Relaxed structures: Pm-3m ThTe(110) on P21/m MoTe2(001)

6 cells of ThTe(110) on 6 of MoTe2(001), with [1-11] along [010]; the film is strained by +4.8% and +0.6% in the plane and −2.6% along its normal. The learned potential PET-MAD placed the film on the substrate, for up to three pairs of terminations. DFT then relaxed up to 6 Å on each side of the interface, with the rest of the substrate held and the rest of the film rigid, and the same atoms of each slab alone.

The interface (24 Mo, 78 Te and 30 Th atoms), relaxed in r2SCAN+rVV10:
132
Lattice="6.9945 0 0 0 18.9923 0 0 0 38.4" pbc="T T F"
Te 0.879 5.041 7.024
Te 4.376 5.041 7.024
Te 0.879 11.372 7.024
Te 4.376 11.372 7.024
Te 0.879 17.703 7.024
Te 4.376 17.703 7.024
Te 2.625 1.897 7.594
Te 6.122 1.897 7.594
Te 2.625 8.228 7.594
Te 6.122 8.228 7.594
Te 2.625 14.559 7.594
Te 6.122 14.559 7.594
Mo 2.627 4.376 8.974
Mo 6.124 4.376 8.974
Mo 2.627 10.707 8.974
Mo 6.124 10.707 8.974
Mo 2.627 17.038 8.974
Mo 6.124 17.038 8.974
Mo 0.874 0.332 9.174
Mo 4.371 0.332 9.174
Mo 0.874 6.663 9.174
Mo 4.371 6.663 9.174
Mo 0.874 12.994 9.174
Mo 4.371 12.994 9.174
Te 0.876 2.803 10.523
Te 4.373 2.803 10.523
Te 0.876 9.134 10.523
Te 4.373 9.134 10.523
Te 0.876 15.465 10.523
Te 4.373 15.465 10.523
Te 2.623 5.999 11.123
Te 6.12 5.999 11.123
Te 2.623 12.33 11.123
Te 6.12 12.33 11.123
Te 2.623 18.66 11.123
Te 6.12 18.66 11.123
Te 2.631 15.987 13.993
Te 6.114 15.969 14.033
Te 6.129 3.429 14.174
Te 2.647 9.589 14.249
Te 6.175 9.599 14.235
Te 2.657 3.408 14.269
Te 0.869 0.155 14.596
Te 4.407 12.72 14.614
Te 4.351 0.259 14.662
Te 0.919 6.459 14.743
Te 0.881 12.827 14.689
Te 4.399 6.559 14.979
Mo 4.356 16.698 15.941
Mo 0.898 16.64 15.969
Mo 2.779 14.343 16.102
Mo 6.221 1.692 16.194
Mo 0.822 3.971 16.182
Mo 4.463 4.005 16.223
Mo 4.413 10.297 16.156
Mo 0.913 10.366 16.158
Mo 5.992 14.338 16.155
Mo 2.469 1.638 16.251
Mo 2.443 7.997 16.399
Mo 6.37 7.985 16.364
Te 6.099 18.213 17.539
Te 2.666 11.969 17.605
Te 2.593 18.121 17.578
Te 6.144 11.898 17.691
Te 6.2 5.486 17.808
Te 2.603 5.492 17.887
Te 0.924 14.924 17.98
Te 4.346 2.158 18.101
Te 4.345 15.149 18.086
Te 4.465 8.615 18.21
Te 0.809 2.247 18.276
Te 0.848 8.883 18.369
Th 5.891 0.877 20.666
Th 0.997 4.254 20.682
Th 5.738 10.406 20.741
Th 3.444 16.81 20.728
Th 3.349 7.216 20.81
Th 1.123 13.544 20.854
Te 6.948 16.745 21.031
Te 2.33 0.882 21.094
Te 4.584 4.124 21.079
Te 6.851 7.238 21.148
Te 2.305 10.444 21.104
Te 4.642 13.514 21.09
Te 6.935 2.491 23.522
Te 2.289 15.168 23.521
Te 4.636 18.324 23.538
Th 3.465 2.49 23.582
Te 2.262 5.646 23.57
Th 5.734 5.652 23.623
Th 1.112 8.829 23.589
Te 4.579 8.827 23.557
Th 3.462 11.986 23.616
Te 6.955 11.976 23.563
Th 5.807 15.158 23.575
Th 1.122 18.318 23.6
Te 2.28 0.914 26.274
Th 5.777 0.914 26.274
Th 1.114 4.08 26.274
Te 4.611 4.08 26.274
Th 3.445 7.245 26.274
Te 6.943 7.245 26.274
Te 2.28 10.411 26.274
Th 5.777 10.411 26.274
Th 1.114 13.576 26.274
Te 4.611 13.576 26.274
Th 3.445 16.741 26.274
Te 6.943 16.741 26.274
Th 3.449 2.501 28.937
Te 6.94 2.498 28.874
Te 2.277 5.664 28.874
Th 5.78 5.666 28.937
Th 1.117 8.832 28.937
Te 4.608 8.829 28.874
Th 3.449 11.997 28.937
Te 6.94 11.995 28.874
Te 2.277 15.16 28.874
Th 5.78 15.162 28.937
Th 1.117 18.328 28.937
Te 4.608 18.325 28.874
Th 5.771 0.916 31.337
Th 1.108 4.082 31.337
Th 3.44 7.247 31.337
Th 5.771 10.412 31.337
Th 1.108 13.578 31.337
Th 3.44 16.743 31.337
Te 2.281 0.917 31.665
Te 4.613 4.082 31.665
Te 6.944 7.248 31.665
Te 2.281 10.413 31.665
Te 4.613 13.578 31.665
Te 6.944 16.744 31.665

The strained slab of Pm-3m ThTe(110) alone (30 Te and 30 Th atoms), relaxed in r2SCAN+rVV10:
60
Lattice="6.9945 0 0 0 18.9923 0 0 0 24" pbc="T T F"
Te 2.364 0.983 6.551
Te 4.696 4.148 6.551
Te 0.033 7.313 6.551
Te 2.364 10.479 6.551
Te 4.696 13.644 6.551
Te 0.033 16.809 6.551
Th 5.858 0.984 6.816
Th 1.195 4.149 6.816
Th 3.527 7.314 6.816
Th 5.858 10.48 6.816
Th 1.195 13.645 6.816
Th 3.527 16.811 6.816
Te 0.032 2.565 9.324
Th 3.529 2.565 9.264
Te 2.363 5.73 9.324
Th 5.861 5.731 9.264
Th 1.198 8.896 9.264
Te 4.695 8.896 9.324
Te 0.032 12.061 9.324
Th 3.529 12.061 9.264
Te 2.363 15.226 9.324
Th 5.861 15.227 9.264
Th 1.198 18.392 9.264
Te 4.695 18.392 9.324
Te 2.363 0.982 12.001
Th 5.861 0.982 12.001
Th 1.198 4.148 12.001
Te 4.695 4.148 12.001
Te 0.032 7.313 12.001
Th 3.529 7.313 12.001
Te 2.363 10.479 12.001
Th 5.861 10.479 12.001
Th 1.198 13.644 12.001
Te 4.695 13.644 12.001
Te 0.032 16.809 12.001
Th 3.529 16.809 12.001
Te 0.029 2.566 14.601
Te 2.36 5.732 14.601
Te 4.692 8.897 14.601
Te 0.029 12.062 14.601
Te 2.36 15.228 14.601
Te 4.692 18.393 14.601
Th 3.533 2.569 14.664
Th 5.864 5.734 14.664
Th 1.201 8.899 14.664
Th 3.533 12.065 14.664
Th 5.864 15.23 14.664
Th 1.201 18.396 14.664
Th 5.855 0.984 17.064
Th 1.192 4.15 17.064
Th 3.524 7.315 17.064
Th 5.855 10.48 17.064
Th 1.192 13.646 17.064
Th 3.524 16.811 17.064
Te 2.365 0.985 17.392
Te 4.697 4.15 17.392
Te 0.034 7.316 17.392
Te 2.365 10.481 17.392
Te 4.697 13.646 17.392
Te 0.034 16.812 17.392

The interface (24 Mo, 78 Te and 30 Th atoms), relaxed in r2SCAN+rVV10:
132
Lattice="6.9945 0 0 0 18.9923 0 0 0 38.4" pbc="T T F"
Te 2.623 3.628 7.022
Te 6.12 3.628 7.022
Te 2.623 9.959 7.022
Te 6.12 9.959 7.022
Te 2.623 16.29 7.022
Te 6.12 16.29 7.022
Te 0.874 0.441 7.594
Te 4.371 0.441 7.594
Te 0.874 6.771 7.594
Te 4.371 6.771 7.594
Te 0.874 13.102 7.594
Te 4.371 13.102 7.594
Mo 0.876 4.297 8.97
Mo 4.373 4.297 8.97
Mo 0.876 10.628 8.97
Mo 4.373 10.628 8.97
Mo 0.876 16.959 8.97
Mo 4.373 16.959 8.97
Mo 2.621 2.01 9.174
Mo 6.118 2.01 9.174
Mo 2.621 8.34 9.174
Mo 6.118 8.34 9.174
Mo 2.621 14.671 9.174
Mo 6.118 14.671 9.174
Te 2.616 5.863 10.521
Te 6.113 5.863 10.521
Te 2.616 12.194 10.521
Te 6.113 12.194 10.521
Te 2.616 18.525 10.521
Te 6.113 18.525 10.521
Te 0.874 2.672 11.123
Te 4.372 2.672 11.123
Te 0.874 9.003 11.123
Te 4.372 9.003 11.123
Te 0.874 15.334 11.123
Te 4.372 15.334 11.123
Te 0.875 5.34 14.011
Te 4.356 5.318 13.97
Te 0.808 11.715 14.204
Te 4.337 11.731 14.223
Te 0.851 17.892 14.155
Te 4.324 17.909 14.253
Te 2.635 2.06 14.637
Te 6.115 2.165 14.579
Te 2.582 8.59 14.592
Te 6.109 8.479 14.666
Te 6.064 14.858 14.726
Te 2.583 14.755 14.958
Mo 2.636 4.611 15.92
Mo 6.087 4.669 15.949
Mo 0.996 6.97 16.131
Mo 4.214 6.966 16.078
Mo 6.077 10.944 16.128
Mo 2.567 11.016 16.129
Mo 0.77 0.63 16.179
Mo 4.511 0.685 16.234
Mo 2.514 17.31 16.204
Mo 6.162 17.343 16.163
Mo 0.616 13.323 16.34
Mo 4.537 13.318 16.375
Te 0.887 3.1 17.526
Te 4.392 3.194 17.56
Te 4.319 9.337 17.576
Te 0.839 9.413 17.663
Te 0.783 15.824 17.784
Te 4.374 15.819 17.868
Te 6.07 6.391 17.956
Te 2.639 0.16 18.088
Te 2.647 6.167 18.062
Te 2.514 12.693 18.187
Te 6.175 0.074 18.257
Te 6.135 12.423 18.338
Th 1.071 1.45 20.642
Th 3.508 4.5 20.708
Th 1.213 10.909 20.71
Th 5.958 17.065 20.669
Th 5.815 7.777 20.826
Th 3.608 14.105 20.789
Te 0.004 4.568 21.004
Te 4.624 1.441 21.067
Te 2.307 7.804 21.06
Te 4.649 10.874 21.071
Te 0.097 14.076 21.12
Te 2.37 17.19 21.055
Te 2.314 2.991 23.511
Te 4.66 6.147 23.491
Th 1.145 6.157 23.546
Te 6.987 9.338 23.533
Te 2.374 12.488 23.529
Te 4.691 15.669 23.543
Te 0.015 18.824 23.492
Th 5.831 2.997 23.573
Th 3.492 9.33 23.589
Th 5.838 12.486 23.562
Th 1.218 15.661 23.596
Th 3.493 18.824 23.556
Th 1.175 1.409 26.244
Te 4.672 1.409 26.244
Te 0.009 4.574 26.244
Th 3.506 4.574 26.244
Te 2.34 7.74 26.244
Th 5.838 7.74 26.244
Th 1.175 10.905 26.244
Te 4.672 10.905 26.244
Te 0.009 14.07 26.244
Th 3.506 14.07 26.244
Te 2.34 17.236 26.244
Th 5.838 17.236 26.244
Te 2.337 2.993 28.845
Te 4.669 6.158 28.845
Te 0.006 9.323 28.845
Te 2.337 12.489 28.845
Te 4.669 15.654 28.845
Te 0.006 18.82 28.845
Th 5.841 2.995 28.908
Th 1.178 6.161 28.908
Th 3.51 9.326 28.908
Th 5.841 12.491 28.908
Th 1.178 15.657 28.908
Th 3.51 18.822 28.908
Th 1.169 1.411 31.308
Th 3.501 4.576 31.308
Th 5.832 7.742 31.308
Th 1.169 10.907 31.308
Th 3.501 14.072 31.308
Th 5.832 17.238 31.308
Te 4.674 1.411 31.636
Te 0.01 4.577 31.636
Te 2.342 7.742 31.636
Te 4.674 10.908 31.636
Te 0.01 14.073 31.636
Te 2.342 17.238 31.636
